Relaxed point defects in PbThV2O8 (I-4)

Each is one defect in a periodic cell, named by the atoms that it adds and removes. Nearby atoms may have rearranged, and its site needn't be the most stable one. Unless it was free, the lattice is the bulk crystal's, which may come from another functional.

N in place of one O atom (NO39Pb5Th5V10, charge +3), loosely relaxed in r2SCAN:
60
Lattice="7.7972 2.5991 -5.9289 -2.5991 7.7972 -5.9289 7.7972 2.5991 5.9289" pbc="T T T"
V 5.182 10.36 -11.809
O 6.306 8.445 -9.692
V 5.097 7.604 -8.875
Th 7.606 10.24 -8.731
O 5.91 6.347 -8.073
O 4.238 8.854 -7.851
O 1.873 9.168 -7
O 3.194 6.53 -6.938
O 8.42 6.534 -6.864
O 7.226 3.914 -6.775
O 7.045 8.995 -6.839
V 3.17 8.16 -6.478
Pb 5.254 5.144 -5.927
Pb 10.411 10.456 -5.923
V 7.811 7.792 -5.843
O 4.147 8.582 -5.138
O -1.203 8.22 -4.972
O 9.156 8.43 -4.954
O 6.6 7.117 -4.837
O 11.734 12.403 -4.817
O 1.675 8.033 -4.651
N 1.572 9.043 -3.925
O 11.69 9.451 -3.908
O 6.556 9.653 -3.865
O 6.436 4.525 -3.837
O 1.233 4.746 -3.84
O 9.075 5.875 -3.811
O 3.831 6.07 -3.787
O 9.113 11.157 -3.839
Th 5.118 2.694 -3.006
Th 10.312 7.706 -2.959
Th 5.19 7.838 -3.012
V 7.832 10.396 -2.966
V 7.73 5.209 -2.946
V 2.562 5.313 -2.907
O 3.1 9.127 -2.575
O 8.418 3.827 -2.159
O 3.185 3.862 -2.167
O 12.163 6.335 -2.117
O 8.532 9.073 -2.119
O 7.015 6.517 -2.05
O 1.785 6.56 -1.994
O 5.83 3.903 -1.001
O 10.869 3.876 -0.97
O 9.706 6.509 -0.983
O 5.565 9.026 -1.021
O 4.426 6.248 -0.861
Pb 2.473 2.512 -0.06
Pb 7.697 7.801 -0.076
V 10.426 5.253 -0.027
Pb 7.978 2.828 0.111
V 5.222 5.082 0.079
O 6.552 5.823 0.903
O 11.741 5.86 0.911
O 9.212 4.728 1.082
O 4.21 4.079 1.257
O 6.717 3.515 2.233
V 5.197 2.862 2.614
Th 7.954 5.34 2.997
O 9.632 3.858 3.856

N in place of one O atom (NO39Pb5Th5V10, atomic moments summing to 0.7 μB), loosely relaxed in r2SCAN:
60
Lattice="7.7972 2.5991 -5.9289 -2.5991 7.7972 -5.9289 7.7972 2.5991 5.9289" pbc="T T T"
O 6.493 8.544 -9.765
V 5.196 7.799 -8.899
Th 7.764 10.363 -8.866
O 5.935 6.499 -8.034
O 4.457 9.097 -8.036
O 3.211 6.522 -6.895
O 8.415 6.523 -6.917
O 1.984 9.079 -6.927
O 7.166 9.069 -6.905
Pb 5.195 5.206 -5.929
V 2.608 7.817 -5.922
V 7.797 7.792 -5.924
Pb 10.405 10.393 -5.94
O 3.903 8.435 -4.957
O 9.068 3.237 -4.945
O 1.326 7.221 -4.907
O 6.526 7.152 -4.936
O 9.077 8.418 -4.94
O 11.72 12.373 -4.947
O 1.312 4.468 -3.843
O 6.509 4.461 -3.828
O 9.142 5.929 -3.818
O 3.898 5.965 -3.836
O 6.514 9.642 -3.841
O 11.688 9.658 -3.826
O 9.097 11.156 -3.831
Th 5.206 2.606 -2.974
V 2.606 5.206 -2.972
V 7.817 5.195 -2.97
Th 5.232 7.786 -2.964
Th 10.381 7.823 -2.973
V 7.801 10.402 -2.974
O 3.357 3.906 -2.123
O 8.541 3.898 -2.097
O 1.847 6.488 -2.093
O 7.085 6.492 -2.097
O 12.203 6.482 -2.124
O 3.379 9.051 -2.129
O 8.548 9.109 -2.104
O 5.822 3.924 -0.983
O 11.024 3.923 -0.998
O 4.587 6.482 -1.001
O 9.774 6.483 -0.982
O 14.951 6.464 -1.003
O 5.832 9.116 -0.983
V 0.003 0.004 -0.005
Pb 2.627 2.591 -0.001
Pb 7.792 2.619 0.018
V 5.207 5.212 -0.002
V 10.406 5.204 -0.005
Pb 7.808 7.811 0.003
O 3.916 4.605 0.976
O 9.134 4.582 0.989
O 11.689 5.83 0.977
O 6.487 5.852 0.976
N 3.973 1.865 2.03
O 6.558 3.391 2.113
V 5.266 2.618 2.996
Th 7.816 5.219 2.966
O 9.644 3.887 3.826

N in place of one O atom (NO39Pb5Th5V10, charge +2, atomic moments summing to 0.8 μB), loosely relaxed in r2SCAN:
60
Lattice="7.7972 2.5991 -5.9289 -2.5991 7.7972 -5.9289 7.7972 2.5991 5.9289" pbc="T T T"
V 5.204 10.364 -11.83
O 6.302 8.505 -9.622
V 5.09 7.674 -8.781
Th 7.652 10.279 -8.768
O 5.861 6.339 -8.047
O 4.231 8.859 -7.718
O 1.846 9.167 -7.03
O 8.406 6.522 -6.917
O 7.068 9.006 -6.868
O 3.166 6.525 -6.844
V 3.051 8.125 -6.326
Pb 5.232 5.125 -5.901
V 7.792 7.771 -5.887
Pb 10.407 10.431 -5.929
O 9.101 8.4 -4.953
O 4.094 8.59 -5.034
O 6.566 7.089 -4.89
O 11.738 12.391 -4.86
O 1.651 8.029 -4.745
O 6.45 4.521 -3.83
O 1.257 4.649 -3.831
O 9.101 5.869 -3.818
O 3.843 6.031 -3.831
O 6.555 9.641 -3.85
O 11.633 9.603 -3.797
O 9.083 11.166 -3.845
Th 5.147 2.655 -2.983
V 7.771 5.186 -2.953
Th 10.354 7.723 -3.003
Th 5.251 7.778 -2.961
V 7.823 10.399 -2.955
V 2.58 5.279 -2.932
O 12.111 6.213 -2.271
O 3.353 9.073 -2.231
O 8.449 3.816 -2.147
O 3.272 3.896 -2.143
O 8.558 9.079 -2.121
O 7.103 6.501 -2.037
O 1.807 6.557 -2.048
O 5.822 3.921 -1.006
O 10.911 3.869 -0.975
O 4.538 6.424 -0.995
O 9.758 6.5 -0.983
O 5.754 9.052 -0.981
O 14.99 6.479 -0.915
Pb 2.53 2.577 -0.063
V 5.203 5.18 -0.001
V 10.415 5.226 -0.016
Pb 7.759 7.792 -0.046
Pb 7.928 2.764 0.098
O 11.72 5.833 0.942
O 6.514 5.855 0.932
O 1.347 0.497 0.98
O 3.973 4.477 1.018
O 9.163 4.697 1.045
N 4.061 1.36 1.829
O 6.615 3.417 2.143
V 5.279 2.533 2.769
Th 7.85 5.256 2.982
O 9.615 3.881 3.833
